Relaxed structures from a DFT study of interstitial Mg at the threading edge (a-type) dislocation in GaN (P63mc)

They can include metastable forms and reference structures, such as a clean host or a free molecule. Learned potentials proposed many of the starting structures, and made any amorphous part.

The defect in the dipole's cell (Ga340MgN340, charge +1, net moment 1 μB), relaxed in r2SCAN:
681
Lattice="27.1075 0 -0.0001 1.6682 27.6389 -0.0003 0 0 10.3674" pbc="T T T"
Ga 16.169 0.224 0.008
Ga 19.537 0.174 -0.001
Ga 12.743 0.455 0.011
Ga 5.974 0.725 0.002
Ga 9.335 0.666 0.007
Ga 17.875 2.908 0
Ga 14.54 3.011 0.003
Ga 11.131 3.232 0.004
Ga 7.671 3.459 0.001
Ga 18.024 8.396 0.001
Ga 14.923 8.495 0.004
Ga 11.894 8.687 0.003
Ga 16.548 11.234 0.006
Ga 19.604 11.155 0.001
Ga 13.544 11.425 0.005
Ga 18.087 13.96 0.009
Ga 15.092 14.161 0.01
Ga 12.128 14.426 0.006
Ga 9.113 14.603 0
Ga 19.611 16.653 0.012
Ga 16.631 16.873 0.02
Ga 13.665 17.155 0.018
Ga 10.644 17.332 0.009
Ga 7.578 17.404 0
Ga 18.219 19.546 0.018
Ga 15.283 19.884 0.04
Ga 12.24 20.064 0.02
Ga 9.144 20.157 0.008
Ga 17.291 22.518 0.037
Ga 14.041 22.75 0.013
Ga 7.61 22.919 0.002
Ga 10.825 22.876 0.01
Ga 19.509 25.037 0.019
Ga 16 25.322 0.029
Ga 12.607 25.532 0.015
Ga 9.286 25.634 0.006
Mg 20.192 21.291 1.375
N 20.994 19.496 1.834
N 21.773 22.461 1.834
N 18.021 8.404 1.949
N 21.153 8.391 1.945
N 24.287 8.467 1.94
N 27.391 8.625 1.936
N 11.892 8.71 1.945
N 3.296 8.845 1.924
N 9.058 9.111 1.899
N 6.112 9.217 1.881
N 19.604 11.171 1.941
N 22.668 11.209 1.934
N 16.556 11.254 1.946
N 25.706 11.359 1.931
N 13.559 11.451 1.946
N 1.596 11.576 1.927
N 4.537 11.849 1.914
N 10.632 11.752 1.93
N 7.602 11.922 1.917
N 18.095 13.984 1.941
N 21.121 13.951 1.926
N 24.13 14.094 1.923
N 15.113 14.191 1.95
N 27.115 14.32 1.925
N 2.993 14.541 1.924
N 12.154 14.455 1.945
N 9.128 14.624 1.935
N 6.048 14.651 1.928
N 19.594 16.691 1.932
N 22.577 16.809 1.912
N 25.539 17.065 1.915
N 1.437 17.261 1.925
N 4.495 17.385 1.933
N 7.582 17.417 1.94
N 10.658 17.351 1.949
N 23.89 19.802 1.902
N 26.916 19.973 1.92
N 2.897 20.104 1.933
N 6.02 20.171 1.943
N 25 22.601 1.932
N 28.251 22.757 1.939
N 4.382 22.869 1.947
N 26.415 25.339 1.947
N 19.529 0.14 1.969
N 16.174 0.186 1.979
N 22.932 0.27 1.958
N 12.748 0.417 1.978
N 26.32 0.419 1.955
N 2.597 0.58 1.96
N 9.338 0.642 1.976
N 5.977 0.703 1.97
N 17.873 2.886 1.964
N 21.185 2.891 1.959
N 14.543 2.981 1.97
N 24.539 3.001 1.955
N 0.806 3.146 1.956
N 11.135 3.198 1.973
N 4.217 3.323 1.964
N 7.675 3.447 1.982
N 19.544 5.615 1.956
N 16.289 5.66 1.961
N 22.804 5.652 1.952
N 12.994 5.794 1.967
N 26.096 5.766 1.951
N 2.32 5.931 1.955
N 9.593 6.067 1.976
N 5.744 6.203 1.967
N 14.921 8.509 1.951
N 16.644 16.905 1.955
N 13.686 17.183 1.959
N 18.206 19.607 1.958
N 15.287 19.907 1.986
N 12.243 20.079 1.963
N 9.146 20.164 1.952
N 17.214 22.541 1.994
N 14.001 22.759 1.969
N 7.605 22.911 1.955
N 10.814 22.872 1.964
N 19.504 24.979 1.994
N 23.02 25.183 1.959
N 15.999 25.284 1.995
N 2.658 25.491 1.951
N 12.606 25.51 1.978
N 5.983 25.605 1.959
N 9.286 25.616 1.968
Ga 22.514 18.643 2.529
Ga 23.415 21.601 2.521
Ga 19.528 2.004 2.591
Ga 16.195 2.054 2.597
Ga 22.89 2.108 2.587
Ga 12.796 2.265 2.601
Ga 26.261 2.251 2.588
Ga 2.547 2.418 2.591
Ga 9.365 2.499 2.603
Ga 5.962 2.562 2.598
Ga 17.906 4.734 2.593
Ga 21.181 4.738 2.588
Ga 14.613 4.829 2.596
Ga 24.479 4.836 2.586
Ga 0.697 4.976 2.586
Ga 11.24 5.036 2.602
Ga 4.097 5.16 2.591
Ga 7.71 5.306 2.637
Ga 16.434 7.501 2.596
Ga 19.582 7.456 2.592
Ga 22.744 7.492 2.588
Ga 13.325 7.623 2.599
Ga 25.896 7.599 2.586
Ga 1.888 7.746 2.586
Ga 10.294 7.838 2.6
Ga 4.877 7.95 2.587
Ga 18.057 10.236 2.596
Ga 21.148 10.223 2.589
Ga 14.996 10.345 2.599
Ga 24.233 10.302 2.585
Ga 27.278 10.461 2.582
Ga 11.992 10.551 2.595
Ga 3.163 10.676 2.58
Ga 9.072 10.912 2.591
Ga 6.081 10.992 2.582
Ga 19.602 12.99 2.592
Ga 22.666 13.032 2.581
Ga 16.549 13.076 2.601
Ga 25.69 13.193 2.577
Ga 13.552 13.287 2.599
Ga 1.57 13.413 2.577
Ga 10.593 13.567 2.596
Ga 4.546 13.651 2.584
Ga 7.58 13.717 2.59
Ga 18.07 15.785 2.605
Ga 21.125 15.756 2.579
Ga 24.134 15.92 2.566
Ga 15.079 16.012 2.61
Ga 27.104 16.158 2.571
Ga 12.119 16.279 2.604
Ga 2.998 16.362 2.58
Ga 9.101 16.438 2.596
Ga 6.043 16.465 2.588
Ga 19.625 18.475 2.594
Ga 16.631 18.691 2.636
Ga 25.464 18.903 2.561
Ga 13.696 19.011 2.62
Ga 1.389 19.091 2.575
Ga 4.474 19.21 2.584
Ga 7.577 19.241 2.593
Ga 10.664 19.176 2.604
Ga 15.452 21.74 2.637
Ga 26.678 21.792 2.562
Ga 2.793 21.93 2.577
Ga 12.359 21.906 2.611
Ga 6.001 22 2.587
Ga 9.192 21.994 2.597
Ga 21.363 24.205 2.559
Ga 17.648 24.344 2.641
Ga 24.777 24.423 2.566
Ga 14.23 24.585 2.615
Ga 28.133 24.582 2.576
Ga 4.344 24.702 2.584
Ga 7.63 24.747 2.593
Ga 10.911 24.706 2.602
Ga 19.519 26.895 2.596
Ga 22.938 27.016 2.582
Ga 16.075 27.133 2.606
Ga 26.335 27.168 2.583
Ga 2.609 27.323 2.586
Ga 5.974 27.448 2.591
Ga 12.661 27.354 2.603
Ga 9.308 27.462 2.597
Ga 7.551 8.415 2.716
Ga 18.094 21.201 2.939
N 22.888 2.134 4.547
N 26.258 2.28 4.546
N 21.181 4.753 4.546
N 24.474 4.855 4.542
N 0.688 4.997 4.543
N 16.44 7.498 4.542
N 19.583 7.457 4.539
N 22.74 7.494 4.534
N 13.339 7.614 4.539
N 25.885 7.596 4.528
N 1.862 7.734 4.522
N 10.319 7.814 4.529
N 4.835 7.921 4.512
N 7.539 8.125 4.516
N 18.052 10.228 4.537
N 21.147 10.217 4.531
N 14.988 10.33 4.539
N 24.235 10.291 4.525
N 27.282 10.443 4.522
N 11.98 10.531 4.535
N 3.168 10.658 4.517
N 9.053 10.864 4.511
N 6.092 10.955 4.497
N 19.595 12.98 4.53
N 22.672 13.017 4.519
N 16.533 13.063 4.538
N 25.704 13.171 4.516
N 13.535 13.268 4.54
N 1.585 13.392 4.518
N 10.576 13.542 4.529
N 4.559 13.63 4.514
N 7.577 13.695 4.517
N 21.122 15.735 4.509
N 18.048 15.775 4.534
N 24.154 15.891 4.501
N 15.072 16.004 4.548
N 27.117 16.137 4.514
N 3.009 16.345 4.519
N 12.109 16.262 4.543
N 9.096 16.424 4.533
N 6.048 16.451 4.525
N 19.582 18.45 4.51
N 22.546 18.586 4.461
N 25.462 18.882 4.502
N 1.39 19.078 4.52
N 4.477 19.203 4.529
N 7.582 19.234 4.538
N 10.673 19.167 4.548
N 23.411 21.588 4.496
N 26.668 21.79 4.522
N 2.79 21.934 4.534
N 6.006 22.004 4.543
N 21.321 24.227 4.536
N 24.764 24.444 4.535
N 28.127 24.602 4.539
N 4.345 24.718 4.546
N 22.929 27.046 4.548
N 26.33 27.197 4.545
N 2.608 27.351 4.548
N 19.529 2.023 4.556
N 16.191 2.074 4.563
N 12.795 2.291 4.566
N 2.546 2.447 4.554
N 9.365 2.518 4.572
N 5.964 2.581 4.567
N 17.908 4.746 4.551
N 14.616 4.845 4.556
N 11.243 5.061 4.564
N 4.091 5.184 4.554
N 7.699 5.316 4.592
N 16.674 18.719 4.568
N 13.717 19.002 4.561
N 18.672 21.33 4.649
N 15.597 21.731 4.597
N 12.403 21.904 4.567
N 9.208 21.995 4.553
N 17.666 24.344 4.609
N 14.249 24.583 4.58
N 10.923 24.715 4.564
N 7.637 24.759 4.554
N 19.514 26.912 4.571
N 16.076 27.154 4.574
N 12.665 27.371 4.57
N 5.978 27.469 4.555
N 9.311 27.479 4.563
Ga 23.884 19.77 5.148
Ga 16.169 0.226 5.193
Ga 19.533 0.177 5.184
Ga 22.938 0.305 5.181
Ga 12.742 0.455 5.196
Ga 26.322 0.454 5.178
Ga 2.598 0.612 5.181
Ga 5.974 0.725 5.186
Ga 9.334 0.665 5.191
Ga 17.875 2.91 5.184
Ga 21.191 2.918 5.179
Ga 14.54 3.012 5.187
Ga 24.541 3.03 5.177
Ga 0.804 3.178 5.177
Ga 11.131 3.232 5.188
Ga 4.216 3.359 5.178
Ga 7.671 3.459 5.185
Ga 19.548 5.626 5.18
Ga 16.293 5.67 5.182
Ga 22.806 5.665 5.175
Ga 12.998 5.806 5.18
Ga 26.092 5.779 5.171
Ga 2.313 5.944 5.165
Ga 9.587 6.086 5.174
Ga 5.752 6.245 5.162
Ga 18.023 8.396 5.185
Ga 21.155 8.386 5.179
Ga 14.923 8.495 5.188
Ga 24.288 8.46 5.175
Ga 27.385 8.61 5.173
Ga 11.894 8.688 5.187
Ga 3.282 8.824 5.171
Ga 9.016 9.053 5.168
Ga 6.128 9.165 5.154
Ga 16.547 11.234 5.19
Ga 19.604 11.156 5.184
Ga 22.675 11.193 5.177
Ga 25.717 11.338 5.172
Ga 13.544 11.426 5.188
Ga 1.604 11.554 5.17
Ga 10.605 11.72 5.181
Ga 4.55 11.821 5.17
Ga 7.593 11.895 5.174
Ga 21.128 13.925 5.18
Ga 18.084 13.958 5.195
Ga 24.149 14.065 5.169
Ga 15.093 14.164 5.195
Ga 27.131 14.295 5.167
Ga 12.128 14.427 5.191
Ga 3.007 14.519 5.172
Ga 6.05 14.634 5.177
Ga 9.112 14.604 5.184
Ga 19.596 16.642 5.189
Ga 22.604 16.753 5.158
Ga 16.631 16.884 5.21
Ga 25.555 17.04 5.162
Ga 1.449 17.242 5.17
Ga 13.665 17.156 5.204
Ga 10.644 17.333 5.194
Ga 4.499 17.372 5.177
Ga 7.577 17.404 5.184
Ga 15.294 19.886 5.222
Ga 26.91 19.958 5.165
Ga 2.895 20.097 5.174
Ga 12.243 20.064 5.205
Ga 6.019 20.167 5.182
Ga 9.144 20.157 5.192
Ga 25.009 22.616 5.158
Ga 14.047 22.751 5.214
Ga 28.247 22.768 5.169
Ga 4.381 22.879 5.177
Ga 7.608 22.918 5.186
Ga 10.826 22.876 5.197
Ga 19.503 25.041 5.206
Ga 23.036 25.227 5.182
Ga 15.998 25.322 5.212
Ga 26.416 25.369 5.175
Ga 2.658 25.517 5.177
Ga 12.606 25.531 5.2
Ga 5.983 25.625 5.182
Ga 9.285 25.633 5.19
Ga 21.044 19.235 5.34
Ga 18.244 19.577 5.274
Ga 17.334 22.536 5.29
Ga 21.916 22.556 5.295
N 22.935 0.274 7.141
N 26.321 0.42 7.138
N 2.598 0.58 7.143
N 17.873 2.887 7.148
N 21.187 2.893 7.143
N 24.541 3.002 7.138
N 0.806 3.146 7.139
N 4.218 3.323 7.148
N 19.544 5.616 7.14
N 16.288 5.66 7.145
N 22.804 5.652 7.136
N 26.097 5.766 7.134
N 2.321 5.931 7.138
N 18.021 8.404 7.133
N 21.153 8.39 7.128
N 14.921 8.509 7.135
N 24.288 8.466 7.124
N 27.392 8.624 7.12
N 11.892 8.71 7.128
N 3.296 8.845 7.108
N 9.058 9.111 7.083
N 6.112 9.217 7.064
N 19.604 11.171 7.124
N 22.669 11.206 7.117
N 16.556 11.254 7.13
N 25.708 11.355 7.114
N 13.559 11.452 7.13
N 1.597 11.575 7.111
N 4.537 11.849 7.098
N 10.632 11.753 7.114
N 7.602 11.922 7.101
N 21.123 13.946 7.111
N 18.095 13.984 7.126
N 24.135 14.086 7.105
N 15.114 14.193 7.134
N 27.117 14.317 7.108
N 2.994 14.54 7.108
N 12.154 14.456 7.129
N 9.129 14.624 7.119
N 6.049 14.651 7.112
N 19.6 16.676 7.106
N 22.592 16.787 7.083
N 16.649 16.913 7.143
N 25.546 17.06 7.101
N 13.687 17.184 7.144
N 1.441 17.26 7.109
N 4.497 17.385 7.116
N 7.584 17.417 7.124
N 10.66 17.352 7.133
N 21.03 19.507 7.131
N 23.916 19.79 7.071
N 26.928 19.973 7.102
N 2.902 20.104 7.116
N 12.249 20.077 7.146
N 6.024 20.171 7.126
N 9.15 20.163 7.135
N 21.81 22.452 7.123
N 25.022 22.601 7.102
N 28.26 22.758 7.119
N 4.387 22.869 7.13
N 7.613 22.91 7.139
N 23.027 25.194 7.139
N 26.417 25.34 7.132
N 2.66 25.492 7.134
N 5.985 25.604 7.143
N 19.532 0.145 7.153
N 16.176 0.188 7.163
N 12.752 0.413 7.162
N 9.341 0.639 7.16
N 5.978 0.702 7.154
N 14.543 2.981 7.154
N 11.136 3.196 7.157
N 7.676 3.446 7.166
N 12.994 5.794 7.151
N 9.594 6.067 7.16
N 5.744 6.202 7.151
N 18.216 19.594 7.188
N 15.295 19.905 7.161
N 17.333 22.504 7.238
N 14.058 22.738 7.167
N 10.833 22.867 7.15
N 19.511 24.995 7.179
N 16.013 25.272 7.178
N 12.616 25.501 7.162
N 9.291 25.613 7.152
Ga 22.562 18.615 7.724
Ga 25.481 18.899 7.745
Ga 23.446 21.581 7.701
Ga 26.689 21.793 7.743
Ga 24.776 24.417 7.747
Ga 19.529 2.006 7.775
Ga 16.195 2.054 7.78
Ga 22.892 2.11 7.771
Ga 12.798 2.262 7.785
Ga 26.262 2.251 7.771
Ga 2.547 2.418 7.775
Ga 9.366 2.497 7.787
Ga 5.962 2.561 7.782
Ga 17.905 4.734 7.776
Ga 21.181 4.739 7.772
Ga 14.612 4.829 7.779
Ga 24.48 4.837 7.77
Ga 0.698 4.976 7.769
Ga 11.241 5.035 7.785
Ga 4.098 5.16 7.775
Ga 7.711 5.305 7.821
Ga 16.434 7.501 7.78
Ga 19.582 7.457 7.776
Ga 22.744 7.492 7.771
Ga 13.325 7.623 7.782
Ga 25.897 7.599 7.769
Ga 1.888 7.746 7.769
Ga 10.294 7.837 7.784
Ga 4.878 7.95 7.77
Ga 18.057 10.236 7.78
Ga 21.148 10.223 7.773
Ga 14.996 10.345 7.783
Ga 24.234 10.301 7.768
Ga 27.28 10.46 7.766
Ga 11.992 10.551 7.779
Ga 3.164 10.675 7.763
Ga 9.073 10.912 7.775
Ga 6.082 10.992 7.766
Ga 19.603 12.989 7.776
Ga 22.669 13.029 7.765
Ga 16.549 13.076 7.784
Ga 25.694 13.188 7.761
Ga 13.553 13.288 7.782
Ga 1.572 13.411 7.761
Ga 10.594 13.567 7.779
Ga 4.547 13.651 7.767
Ga 7.581 13.717 7.773
Ga 18.072 15.788 7.789
Ga 21.132 15.752 7.762
Ga 24.143 15.909 7.752
Ga 15.085 16.018 7.791
Ga 27.11 16.155 7.756
Ga 12.121 16.281 7.787
Ga 3.001 16.361 7.764
Ga 9.102 16.439 7.78
Ga 6.045 16.465 7.772
Ga 19.632 18.461 7.779
Ga 16.647 18.715 7.817
Ga 13.708 19.016 7.8
Ga 1.398 19.09 7.758
Ga 4.478 19.21 7.767
Ga 7.581 19.241 7.776
Ga 10.669 19.177 7.787
Ga 15.564 21.717 7.817
Ga 2.799 21.931 7.759
Ga 12.392 21.903 7.79
Ga 6.006 22.001 7.77
Ga 9.203 21.993 7.78
Ga 21.357 24.198 7.754
Ga 17.674 24.34 7.825
Ga 14.245 24.571 7.797
Ga 28.135 24.583 7.759
Ga 4.346 24.702 7.768
Ga 7.633 24.746 7.776
Ga 10.917 24.703 7.785
Ga 19.524 26.898 7.779
Ga 22.941 27.019 7.769
Ga 16.08 27.125 7.789
Ga 26.335 27.168 7.766
Ga 2.61 27.323 7.769
Ga 12.665 27.348 7.787
Ga 5.976 27.447 7.774
Ga 9.31 27.46 7.781
Ga 7.552 8.414 7.9
Ga 18.568 21.261 8.004
N 22.628 18.539 9.642
N 19.529 2.022 9.74
N 16.192 2.072 9.747
N 22.888 2.133 9.732
N 12.796 2.291 9.749
N 26.258 2.281 9.73
N 2.546 2.448 9.737
N 17.908 4.745 9.735
N 14.617 4.845 9.74
N 21.181 4.752 9.73
N 24.475 4.855 9.726
N 0.688 4.998 9.727
N 11.243 5.061 9.748
N 4.091 5.185 9.738
N 16.44 7.497 9.726
N 19.583 7.457 9.723
N 22.74 7.493 9.718
N 13.339 7.613 9.723
N 25.885 7.596 9.712
N 1.863 7.733 9.706
N 10.32 7.813 9.713
N 4.836 7.921 9.696
N 7.539 8.125 9.7
N 18.052 10.228 9.721
N 21.147 10.216 9.715
N 14.988 10.33 9.723
N 24.236 10.289 9.709
N 27.284 10.441 9.706
N 11.98 10.53 9.719
N 3.169 10.657 9.701
N 9.054 10.864 9.695
N 6.092 10.955 9.681
N 19.596 12.979 9.713
N 22.674 13.014 9.703
N 16.534 13.063 9.722
N 25.708 13.166 9.7
N 13.534 13.267 9.723
N 1.587 13.39 9.702
N 10.576 13.541 9.712
N 4.56 13.629 9.697
N 7.577 13.695 9.7
N 21.129 15.734 9.695
N 18.059 15.778 9.721
N 24.162 15.879 9.688
N 15.07 16 9.73
N 27.124 16.132 9.698
N 3.013 16.343 9.703
N 12.109 16.261 9.726
N 9.097 16.423 9.716
N 6.05 16.45 9.708
N 19.592 18.434 9.689
N 16.649 18.708 9.749
N 25.496 18.875 9.688
N 13.712 19.001 9.745
N 1.406 19.075 9.703
N 4.483 19.202 9.713
N 7.584 19.234 9.721
N 10.671 19.166 9.731
N 23.565 21.575 9.659
N 26.708 21.793 9.706
N 2.804 21.934 9.717
N 12.401 21.902 9.747
N 6.01 22.004 9.726
N 9.209 21.995 9.735
N 21.347 24.231 9.719
N 24.774 24.447 9.72
N 28.133 24.605 9.723
N 4.348 24.72 9.729
N 10.924 24.716 9.748
N 7.638 24.76 9.737
N 22.933 27.042 9.736
N 26.333 27.201 9.728
N 2.61 27.353 9.731
N 5.979 27.47 9.739
N 9.312 27.48 9.746
N 9.365 2.518 9.755
N 5.965 2.582 9.751
N 7.7 5.316 9.776
N 15.589 21.719 9.774
N 17.667 24.341 9.793
N 14.251 24.583 9.764
N 19.517 26.909 9.757
N 16.077 27.153 9.756
N 12.665 27.371 9.753
N 18.74 21.345 9.896
Ga 2.313 5.944 10.349
Ga 5.753 6.245 10.346
Ga 6.128 9.165 10.338
Ga 25.562 17.035 10.342
Ga 21.105 19.36 10.299
Ga 23.925 19.763 10.337
Ga 26.931 19.96 10.348
Ga 21.967 22.459 10.262
Ga 25.06 22.624 10.345
Ga 22.938 0.303 10.363
Ga 26.324 0.456 10.362
Ga 2.599 0.613 10.364
Ga 21.191 2.917 10.363
Ga 24.541 3.03 10.36
Ga 0.805 3.178 10.36
Ga 4.216 3.36 10.362
Ga 19.548 5.625 10.363
Ga 16.293 5.67 10.366
Ga 22.806 5.664 10.359
Ga 12.998 5.805 10.363
Ga 26.092 5.779 10.355
Ga 9.587 6.086 10.357
Ga 21.155 8.386 10.363
Ga 24.288 8.459 10.359
Ga 27.385 8.609 10.357
Ga 3.283 8.823 10.355
Ga 9.016 9.053 10.352
Ga 22.675 11.191 10.36
Ga 25.718 11.336 10.356
Ga 1.605 11.553 10.354
Ga 10.605 11.72 10.365
Ga 4.551 11.821 10.353
Ga 7.593 11.895 10.358
Ga 21.13 13.924 10.361
Ga 24.153 14.059 10.353
Ga 27.134 14.293 10.35
Ga 3.009 14.518 10.356
Ga 6.05 14.633 10.36
Ga 22.611 16.746 10.354
Ga 1.453 17.24 10.353
Ga 4.501 17.372 10.36
Ga 2.904 20.098 10.358
Ga 6.022 20.167 10.366
Ga 28.267 22.772 10.353
Ga 4.388 22.88 10.361
Ga 23.033 25.213 10.363
Ga 26.421 25.374 10.355
Ga 2.661 25.52 10.36
Ga 5.985 25.626 10.366
